Relaxed structures: Pbca HfO2(010) on C2/c Y2MoO6(010)

3 cells of HfO2(010) on 1 of Y2MoO6(010), with [001] along [001]; the film is strained by +3.2% and +1.7% in the plane and −2.0% along its normal. The learned potential PET-MAD placed the film on the substrate, for up to three pairs of terminations. DFT then relaxed up to 6 Å on each side of the interface, with the rest of the substrate held and the rest of the film rigid, and the same atoms of each slab alone.

The interface (48 Hf, 16 Mo, 192 O and 32 Y atoms), relaxed in r2SCAN+rVV10:
288
Lattice="5.3349 0 0 0.2295 15.4876 0 0 0 56" pbc="T T F"
O 4.602 1.832 7.439
O 2.706 6.643 7.556
O 5.028 9.293 7.614
O 0.609 14.278 7.563
O 4.788 4.743 7.696
O 3.155 11.379 7.804
Y 0.664 2.935 8.405
Y 4.351 0.043 8.5
Mo 3.601 5.619 8.676
Y 1.6 12.899 8.68
Mo 4.153 10.276 8.773
Y 1.2 7.891 8.853
O 2.533 4.261 9.242
O 5.278 11.563 9.485
O 4.951 6.499 9.614
O 2.761 9.375 9.57
O 2.963 14.338 9.701
O 0.271 1.272 9.895
O 2.461 6.679 10.206
O 5.337 9.119 10.212
O 2.972 1.607 10.324
O 5.309 3.725 10.419
O 5.512 13.968 10.375
O 2.746 11.96 10.567
Mo 4.069 13.094 11.129
Mo 4.267 2.417 11.212
Y 1.433 0.011 11.257
Y 1.59 5.123 11.493
Y 4.075 7.745 11.538
Y 1.263 10.387 11.511
O 3.381 3.644 12.181
O 4.848 11.877 12.185
O 3.409 14.244 12.326
O 4.901 1.254 12.414
O 0.148 6.322 12.534
O 2.721 9.179 12.543
O 2.831 6.325 12.956
O 5.401 9.163 12.956
O 2.194 1.238 13.097
O 0.703 14.25 13.097
O 0.738 3.647 13.314
O 2.159 11.84 13.314
Y 1.448 7.744 13.937
Y 4.282 5.131 14.03
Y 3.95 10.356 14.03
Y 4.001 0 14.239
Mo 1.553 2.388 14.309
Mo 1.344 13.099 14.309
O 2.78 3.549 15.003
O 5.452 11.939 15.003
O 0.153 1.635 15.176
O 2.744 13.852 15.176
O 5.384 6.614 15.348
O 2.848 8.874 15.348
O 2.733 1.13 15.652
O 5.499 14.358 15.652
O 2.629 6.108 15.825
O 0.268 9.379 15.825
O 5.337 4.195 15.997
O 2.895 11.293 15.997
Mo 1.23 5.355 16.692
Mo 1.668 10.132 16.692
Y 4.116 7.744 16.761
Y 3.835 2.612 16.971
Y 4.397 12.875 16.971
Y 1.334 0 17.063
O 2.045 4.096 17.687
O 0.852 11.391 17.687
O 0.588 6.506 17.904
O 2.309 8.982 17.904
O 5.286 1.419 18.044
O 2.946 14.069 18.044
O 2.619 1.419 18.446
O 0.278 14.069 18.446
O 3.255 6.506 18.587
O 4.976 8.982 18.587
O 4.712 4.096 18.804
O 3.52 11.391 18.804
Y 4.001 0 19.427
Y 1.167 2.612 19.52
Y 1.73 12.875 19.52
Y 1.448 7.744 19.729
Mo 3.897 5.355 19.799
Mo 4.335 10.132 19.799
O 2.67 4.195 20.493
O 0.227 11.293 20.493
O 5.296 6.108 20.666
O 2.936 9.379 20.666
O 0.066 1.13 20.838
O 2.832 14.358 20.838
O 2.717 6.614 21.143
O 0.18 8.874 21.143
O 2.821 1.635 21.315
O 5.411 13.852 21.315
O 0.113 3.549 21.488
O 2.785 11.939 21.488
Mo 4.22 2.388 22.182
Mo 4.012 13.099 22.182
Y 1.334 0 22.252
Y 1.615 5.131 22.461
Y 1.282 10.356 22.461
Y 4.116 7.744 22.553
O 3.405 3.647 23.177
O 4.827 11.84 23.177
O 4.862 1.238 23.394
O 3.37 14.25 23.394
O 2.748 9.166 23.541
O 0.191 6.341 23.555
O 2.868 6.32 23.908
O 5.423 9.156 23.954
O 2.128 1.279 24.104
O 0.674 14.246 24.063
O 2.122 11.847 24.242
O 0.751 3.646 24.332
Y 1.503 7.74 24.921
Y 4.333 5.153 25.038
Y 3.957 10.35 25
Y 3.939 0.026 25.199
Mo 1.292 13.072 25.254
Mo 1.524 2.392 25.368
O 2.834 3.523 26.012
O 5.397 11.954 25.983
O 2.65 13.869 26.127
O 0.087 1.641 26.233
O 0.169 6.612 26.375
O 2.87 8.885 26.391
O 2.638 1.087 26.608
O 2.815 6.127 26.635
O 5.384 14.368 26.602
O 2.821 11.353 26.799
O 0.318 9.447 26.875
O 0.321 4.177 26.98
Mo 1.465 5.429 27.596
Mo 1.769 10.154 27.674
Y 4.265 7.787 27.845
Y 4.16 12.939 27.849
Y 1.084 0.057 28.003
Y 3.679 2.581 27.989
O 2.459 4.49 28.798
O 1.135 6.753 28.771
O 1.217 11.478 28.758
O 2.664 9.223 28.936
O 2.929 14.413 28.885
O 1.857 1.885 29.042
O 4.663 1.018 29.316
O 5.487 13.986 29.45
O 4.897 3.683 29.556
O 5.214 8.966 29.596
O 4.122 6.527 29.715
O 4.192 11.65 29.71
Hf 3.887 15.002 30.515
Hf 0.595 2.175 30.555
Hf 0.622 12.386 30.627
Hf 3.627 4.773 30.667
Hf 0.477 7.303 30.713
Hf 3.738 9.883 30.668
O 2.049 0.779 31.479
O 2.184 3.405 31.492
O 1.942 5.969 31.506
O 2.203 8.545 31.514
O 2.086 11.117 31.496
O 2.312 13.695 31.491
O 4.799 0.833 31.898
O 4.87 13.709 31.931
O 4.736 3.425 32.041
O 4.775 5.97 32.041
O 4.902 11.113 32.031
O 4.752 8.561 32.057
Hf 3.233 2.059 32.849
Hf 1.163 15 32.835
Hf 0.952 4.625 32.901
Hf 3.219 7.235 32.899
Hf 1.054 9.826 32.899
Hf 3.325 12.421 32.856
O 2.7 0.143 33.803
O 1.438 2.714 33.808
O 2.755 5.316 33.809
O 1.461 7.898 33.822
O 2.836 10.475 33.803
O 1.56 13.057 33.808
O 0.018 0.153 34.569
O 4.08 2.726 34.594
O 0.099 5.304 34.614
O 4.127 7.88 34.606
O 0.175 10.462 34.618
O 4.228 13.058 34.574
Hf 0.523 2.08 35.531
Hf 3.634 4.659 35.53
Hf 0.599 7.243 35.531
Hf 3.71 9.822 35.53
Hf 0.676 12.405 35.531
Hf 3.787 14.984 35.53
O 2.11 0.83 36.407
O 2.002 3.413 36.408
O 2.186 5.992 36.407
O 2.078 8.576 36.408
O 2.263 11.155 36.407
O 2.155 13.739 36.408
O 4.633 0.813 36.887
O 4.817 3.393 36.886
O 4.709 5.975 36.887
O 4.893 8.555 36.886
O 4.786 11.138 36.887
O 4.97 13.718 36.886
Hf 3.184 2.144 37.763
Hf 0.96 4.727 37.763
Hf 3.261 7.306 37.763
Hf 1.037 9.89 37.763
Hf 3.337 12.469 37.763
Hf 1.113 15.052 37.763
O 1.389 1.5 38.688
O 2.756 4.08 38.691
O 1.465 6.662 38.688
O 2.832 9.242 38.691
O 1.542 11.825 38.688
O 2.909 14.405 38.691
O 4.056 1.5 39.491
O 0.088 4.08 39.488
O 4.133 6.662 39.491
O 0.165 9.242 39.488
O 4.21 11.825 39.491
O 0.241 14.405 39.488
Hf 0.515 2.146 40.415
Hf 3.628 4.726 40.417
Hf 0.592 7.309 40.415
Hf 3.704 9.889 40.417
Hf 0.668 12.471 40.415
Hf 3.781 15.051 40.417
O 1.964 0.815 41.292
O 2.149 3.394 41.293
O 2.04 5.977 41.292
O 2.225 8.557 41.293
O 2.116 11.14 41.292
O 2.302 13.719 41.293
O 4.776 0.829 41.771
O 4.669 3.412 41.772
O 4.853 5.991 41.771
O 4.745 8.575 41.772
O 4.929 11.154 41.771
O 4.822 13.737 41.772
Hf 3.189 2.078 42.647
Hf 0.965 4.662 42.649
Hf 3.265 7.24 42.647
Hf 1.042 9.824 42.649
Hf 3.342 12.403 42.647
Hf 1.118 14.987 42.649
O 2.697 0.137 43.569
O 1.387 2.722 43.577
O 2.774 5.3 43.569
O 1.464 7.885 43.577
O 2.85 10.462 43.569
O 1.541 13.047 43.577
O 0.008 0.168 44.388
O 4.078 2.751 44.376
O 0.084 5.331 44.388
O 4.155 7.913 44.376
O 0.161 10.493 44.388
O 4.231 13.076 44.376
Hf 0.47 2.099 45.313
Hf 3.683 4.678 45.313
Hf 0.546 7.262 45.313
Hf 3.759 9.841 45.313
Hf 0.623 12.424 45.313
Hf 3.836 15.003 45.313
O 2.053 0.783 46.091
O 2.055 3.368 46.094
O 2.13 5.945 46.091
O 2.131 8.531 46.094
O 2.206 11.108 46.091
O 2.208 13.693 46.094
O 4.86 3.438 46.743
O 4.936 8.601 46.743
O 5.013 13.764 46.743
O 4.588 0.857 46.759
O 4.665 6.02 46.759
O 4.741 11.182 46.759
Hf 3.01 2.18 47.505
Hf 1.128 4.774 47.496
Hf 3.086 7.342 47.505
Hf 1.205 9.936 47.496
Hf 3.163 12.505 47.505
Hf 1.281 15.099 47.496
O 1.635 1.206 48.52
O 2.467 3.777 48.541
O 1.712 6.369 48.52
O 2.544 8.939 48.541
O 1.788 11.531 48.52
O 2.62 14.102 48.541

The strained slab of Pbca HfO2(010) alone (48 Hf and 96 O atoms), relaxed in r2SCAN+rVV10:
144
Lattice="5.3349 0 0 0.2295 15.4876 0 0 0 32" pbc="T T F"
O 4.269 1.221 6.6
O 5.168 3.792 6.579
O 4.346 6.383 6.6
O 5.244 8.954 6.578
O 4.422 11.546 6.6
O 5.321 14.117 6.578
Hf 0.341 2.166 7.584
Hf 3.796 4.758 7.595
Hf 0.417 7.329 7.584
Hf 3.872 9.921 7.595
Hf 0.494 12.491 7.584
Hf 3.949 15.083 7.595
O 1.919 0.85 8.35
O 1.995 6.012 8.349
O 2.072 11.175 8.35
O 2.195 3.43 8.361
O 2.271 8.593 8.361
O 2.348 13.755 8.361
O 4.725 0.771 9.005
O 4.718 3.355 9.003
O 4.802 5.933 9.005
O 4.795 8.518 9.003
O 4.878 11.096 9.005
O 4.871 13.68 9.003
Hf 3.14 2.089 9.779
Hf 1.012 4.669 9.781
Hf 3.217 7.251 9.779
Hf 1.089 9.831 9.781
Hf 3.293 12.414 9.779
Hf 1.165 14.994 9.781
O 2.676 0.155 10.709
O 1.41 2.739 10.718
O 2.752 5.318 10.709
O 1.486 7.901 10.718
O 2.829 10.481 10.709
O 1.563 13.064 10.718
O 0.031 0.122 11.525
O 4.053 2.708 11.518
O 0.107 5.285 11.525
O 4.13 7.871 11.518
O 0.184 10.447 11.525
O 4.206 13.034 11.518
Hf 0.521 2.073 12.442
Hf 3.632 4.652 12.441
Hf 0.598 7.235 12.442
Hf 3.708 9.815 12.441
Hf 0.674 12.398 12.442
Hf 3.785 14.977 12.441
O 2.108 0.823 13.318
O 2 3.406 13.319
O 2.184 5.985 13.318
O 2.076 8.569 13.319
O 2.261 11.148 13.318
O 2.153 13.731 13.319
O 4.631 0.805 13.798
O 4.815 3.385 13.797
O 4.707 5.968 13.798
O 4.891 8.548 13.797
O 4.784 11.13 13.798
O 4.968 13.711 13.797
Hf 3.182 2.136 14.674
Hf 0.959 4.72 14.674
Hf 3.259 7.299 14.674
Hf 1.035 9.882 14.674
Hf 3.335 12.462 14.674
Hf 1.111 15.045 14.674
O 1.387 1.493 15.599
O 2.754 4.072 15.602
O 1.463 6.655 15.599
O 2.831 9.235 15.602
O 1.54 11.818 15.599
O 2.907 14.398 15.602
O 4.055 1.492 16.402
O 0.086 4.073 16.399
O 4.131 6.655 16.402
O 0.163 9.235 16.399
O 4.208 11.818 16.402
O 0.239 14.398 16.399
Hf 0.513 2.139 17.326
Hf 3.626 4.719 17.328
Hf 0.59 7.301 17.326
Hf 3.702 9.881 17.328
Hf 0.666 12.464 17.326
Hf 3.779 15.044 17.328
O 1.962 0.807 18.203
O 2.147 3.387 18.204
O 2.038 5.97 18.203
O 2.224 8.549 18.204
O 2.115 11.133 18.203
O 2.3 13.712 18.204
O 4.774 0.822 18.682
O 4.667 3.405 18.683
O 4.851 5.984 18.682
O 4.743 8.567 18.683
O 4.927 11.147 18.682
O 4.82 13.73 18.683
Hf 3.187 2.071 19.558
Hf 0.963 4.654 19.56
Hf 3.264 7.233 19.558
Hf 1.04 9.817 19.56
Hf 3.34 12.396 19.558
Hf 1.117 14.979 19.56
O 2.695 0.13 20.48
O 1.386 2.715 20.488
O 2.772 5.293 20.48
O 1.462 7.877 20.488
O 2.848 10.455 20.48
O 1.539 13.04 20.488
O 0.006 0.161 21.299
O 4.076 2.743 21.287
O 0.083 5.324 21.299
O 4.153 7.906 21.287
O 0.159 10.486 21.299
O 4.229 13.068 21.287
Hf 0.468 2.092 22.224
Hf 3.681 4.671 22.224
Hf 0.544 7.254 22.224
Hf 3.757 9.833 22.224
Hf 0.621 12.417 22.224
Hf 3.834 14.996 22.224
O 2.051 0.775 23.002
O 2.053 3.361 23.005
O 2.128 5.938 23.002
O 2.13 8.523 23.005
O 2.204 11.1 23.002
O 2.206 13.686 23.005
O 4.586 0.85 23.67
O 4.858 3.431 23.654
O 4.663 6.012 23.67
O 4.934 8.594 23.654
O 4.739 11.175 23.67
O 5.011 13.756 23.654
Hf 3.008 2.172 24.416
Hf 1.127 4.766 24.407
Hf 3.084 7.335 24.416
Hf 1.203 9.929 24.407
Hf 3.161 12.498 24.416
Hf 1.28 15.091 24.407
O 1.634 1.199 25.431
O 1.71 6.361 25.431
O 1.787 11.524 25.431
O 2.465 3.769 25.453
O 2.542 8.932 25.453
O 2.618 14.095 25.453

The interface (48 Hf, 16 Mo, 192 O and 32 Y atoms), relaxed in r2SCAN+rVV10:
288
Lattice="5.3349 0 0 0.2295 15.4876 0 0 0 56" pbc="T T F"
O 2.655 1.366 7.486
O 3.098 6.318 7.491
O 5.146 9.162 7.49
O 0.233 14.112 7.488
O 5.03 4.219 7.715
O 3.21 11.257 7.718
Y 4.002 -0.001 8.396
Y 1.408 2.579 8.532
Y 1.492 12.906 8.532
Mo 3.98 5.308 8.623
Mo 4.264 10.169 8.622
Y 1.456 7.74 8.765
O 2.839 4.1 9.394
O 5.406 11.378 9.39
O 5.296 6.224 9.508
O 2.955 9.25 9.513
O 0.094 1.167 9.636
O 2.806 14.321 9.638
O 2.697 6.583 10.107
O 0.216 8.896 10.108
O 2.828 1.614 10.294
O 5.408 13.868 10.294
O 0.17 3.559 10.457
O 2.731 11.927 10.455
Y 1.333 0 11.147
Mo 4.236 2.438 11.101
Mo 3.996 13.052 11.103
Y 1.63 5.154 11.398
Y 4.116 7.745 11.449
Y 1.266 10.335 11.398
O 3.411 3.648 12.119
O 4.821 11.84 12.119
O 4.881 1.24 12.256
O 3.35 14.248 12.258
O 0.159 6.322 12.455
O 2.737 9.167 12.456
O 2.831 6.325 12.876
O 5.401 9.163 12.876
O 2.194 1.238 13.016
O 0.703 14.25 13.016
O 0.738 3.647 13.233
O 2.159 11.84 13.233
Y 4.282 5.131 13.949
Y 1.448 7.744 13.857
Y 3.95 10.356 13.949
Y 4.001 0 14.159
Mo 1.553 2.388 14.229
Mo 1.344 13.099 14.229
O 2.78 3.549 14.923
O 5.452 11.939 14.923
O 0.153 1.635 15.095
O 2.744 13.852 15.095
O 5.384 6.614 15.268
O 2.848 8.874 15.268
O 2.733 1.13 15.572
O 5.499 14.358 15.572
O 2.629 6.108 15.744
O 0.268 9.379 15.744
O 5.337 4.195 15.917
O 2.895 11.293 15.917
Mo 1.23 5.355 16.611
Mo 1.668 10.132 16.611
Y 4.116 7.744 16.681
Y 3.835 2.612 16.89
Y 4.397 12.875 16.89
Y 1.334 0 16.983
O 2.045 4.096 17.606
O 0.852 11.391 17.606
O 0.588 6.506 17.823
O 2.309 8.982 17.823
O 5.286 1.419 17.964
O 2.946 14.069 17.964
O 2.619 1.419 18.366
O 0.278 14.069 18.366
O 3.255 6.506 18.507
O 4.976 8.982 18.507
O 4.712 4.096 18.724
O 3.52 11.391 18.724
Y 4.001 0 19.347
Y 1.167 2.612 19.44
Y 1.73 12.875 19.44
Y 1.448 7.744 19.649
Mo 3.897 5.355 19.719
Mo 4.335 10.132 19.719
O 2.67 4.195 20.413
O 0.227 11.293 20.413
O 5.296 6.108 20.585
O 2.936 9.379 20.585
O 0.066 1.13 20.758
O 2.832 14.358 20.758
O 2.717 6.614 21.062
O 0.18 8.874 21.062
O 2.821 1.635 21.235
O 5.411 13.852 21.235
O 0.113 3.549 21.407
O 2.785 11.939 21.407
Mo 4.22 2.388 22.101
Mo 4.012 13.099 22.101
Y 1.334 0 22.171
Y 1.615 5.131 22.381
Y 1.282 10.356 22.381
Y 4.116 7.744 22.473
O 3.405 3.647 23.096
O 4.827 11.84 23.096
O 4.862 1.238 23.313
O 3.37 14.25 23.313
O 0.167 6.334 23.464
O 2.718 9.154 23.469
O 2.828 6.331 23.877
O 5.381 9.163 23.851
O 2.227 1.249 23.988
O 0.719 14.216 24.042
O 0.765 3.638 24.16
O 2.106 11.837 24.241
Y 4.309 5.165 24.944
Y 1.435 7.757 24.86
Y 3.911 10.325 24.959
Y 4.282 15.459 25.111
Mo 1.619 2.436 25.17
Mo 1.304 13.063 25.277
O 2.858 3.552 25.878
O 5.314 11.969 25.909
O 0.291 1.573 26.056
O 2.743 13.904 26.052
O 0.117 6.583 26.317
O 2.807 8.88 26.32
O 2.888 1.158 26.526
O 0.169 9.374 26.63
O 5.486 14.351 26.604
O 0.155 4.1 26.731
O 2.689 6.035 26.794
O 2.593 11.36 26.834
Mo 1.267 5.267 27.591
Mo 1.506 10.099 27.579
Y 1.469 0.047 27.752
Y 4.102 2.565 27.808
Y 4.096 7.704 27.771
Y 4.131 12.889 27.835
O 1.901 3.941 28.628
O 0.546 11.164 28.679
O 2.113 13.711 28.734
O 1.917 8.826 28.761
O 0.126 1.241 28.857
O 0.442 6.222 28.858
O 2.924 1.381 29.45
O 3.238 6.551 29.543
O 4.356 8.959 29.644
O 3.401 11.617 29.559
O 4.462 14.186 29.624
O 4.209 3.845 29.656
Hf 4.64 0.493 30.505
Hf 2.49 3.064 30.59
Hf 4.708 5.615 30.623
Hf 4.863 10.755 30.585
Hf 2.67 13.374 30.589
Hf 2.682 8.224 30.672
O 1.042 4.383 31.414
O 1.032 12.118 31.404
O 1.193 14.729 31.42
O 0.833 1.806 31.472
O 0.931 6.957 31.456
O 1.212 9.536 31.463
O 3.605 1.821 31.903
O 3.561 4.395 31.98
O 3.726 6.953 32.005
O 3.729 9.554 31.982
O 3.833 12.103 31.982
O 3.711 14.717 31.966
Hf 2.018 0.528 32.816
Hf 5.153 3.099 32.811
Hf 2.088 5.684 32.842
Hf 5.279 8.283 32.841
Hf 2.216 10.887 32.835
Hf 5.305 13.456 32.786
O 0.312 5.045 33.741
O 1.753 12.798 33.745
O 1.598 2.49 33.761
O 1.7 7.618 33.767
O 0.426 10.21 33.757
O 0.472 15.375 33.751
O 4.27 2.462 34.528
O 4.434 12.803 34.539
O 2.986 5.066 34.565
O 4.375 7.642 34.553
O 3.077 10.216 34.553
O 3.136 15.391 34.559
Hf 4.717 0.538 35.479
Hf 2.493 3.117 35.48
Hf 4.793 5.701 35.479
Hf 2.569 8.28 35.48
Hf 4.87 10.863 35.479
Hf 2.646 13.442 35.48
O 1.014 1.784 36.356
O 0.906 4.367 36.356
O 1.091 6.947 36.356
O 0.983 9.53 36.356
O 1.167 12.109 36.356
O 1.059 14.693 36.356
O 3.534 1.805 36.835
O 3.718 4.385 36.836
O 3.611 6.967 36.835
O 3.795 9.547 36.836
O 3.687 12.13 36.835
O 3.871 14.71 36.836
Hf 2.055 0.47 37.712
Hf 5.167 3.054 37.712
Hf 2.132 5.633 37.712
Hf 5.243 8.216 37.712
Hf 2.208 10.795 37.712
Hf 5.319 13.379 37.712
O 0.26 1.118 38.64
O 1.627 3.697 38.637
O 0.336 6.28 38.64
O 1.704 8.86 38.637
O 0.413 11.443 38.64
O 1.78 14.023 38.637
O 2.928 1.117 39.437
O 4.294 3.698 39.44
O 3.004 6.28 39.437
O 4.371 8.86 39.44
O 3.081 11.443 39.437
O 4.447 14.023 39.44
Hf 4.723 0.471 40.366
Hf 2.501 3.051 40.364
Hf 4.8 5.634 40.366
Hf 2.577 8.214 40.364
Hf 4.876 10.796 40.366
Hf 2.654 13.376 40.364
O 0.867 1.803 41.242
O 1.052 4.383 41.241
O 0.944 6.966 41.242
O 1.129 9.545 41.241
O 1.02 12.128 41.242
O 1.205 14.708 41.241
O 3.682 1.785 41.72
O 3.575 4.369 41.719
O 3.759 6.948 41.72
O 3.651 9.531 41.719
O 3.835 12.11 41.72
O 3.728 14.694 41.719
Hf 2.05 0.536 42.597
Hf 5.162 3.119 42.596
Hf 2.127 5.698 42.597
Hf 5.238 8.282 42.596
Hf 2.203 10.861 42.597
Hf 5.315 13.445 42.596
O 1.628 2.475 43.526
O 0.319 5.06 43.517
O 1.705 7.638 43.526
O 0.395 10.223 43.517
O 1.781 12.8 43.526
O 0.472 15.385 43.517
O 4.273 2.447 44.325
O 3.008 5.029 44.337
O 4.349 7.609 44.325
O 3.084 10.192 44.337
O 4.425 12.772 44.325
O 3.161 15.354 44.337
Hf 4.668 0.519 45.261
Hf 2.546 3.098 45.261
Hf 4.744 5.682 45.261
Hf 2.622 8.261 45.261
Hf 4.821 10.844 45.261
Hf 2.699 13.423 45.261
O 0.961 1.829 46.043
O 0.963 4.415 46.04
O 1.037 6.992 46.043
O 1.039 9.577 46.04
O 1.114 12.154 46.043
O 1.115 14.74 46.04
O 3.491 1.759 46.692
O 3.762 4.34 46.708
O 3.567 6.921 46.692
O 3.839 9.503 46.708
O 3.644 12.084 46.692
O 3.915 14.665 46.708
Hf 1.887 0.424 47.445
Hf 1.964 5.586 47.445
Hf 2.04 10.749 47.445
Hf 5.341 3.018 47.454
Hf 5.418 8.18 47.454
Hf 5.494 13.343 47.454
O 0.549 1.421 48.49
O 1.38 3.991 48.469
O 0.625 6.583 48.49
O 1.457 9.154 48.469
O 0.702 11.746 48.49
O 1.533 14.316 48.469
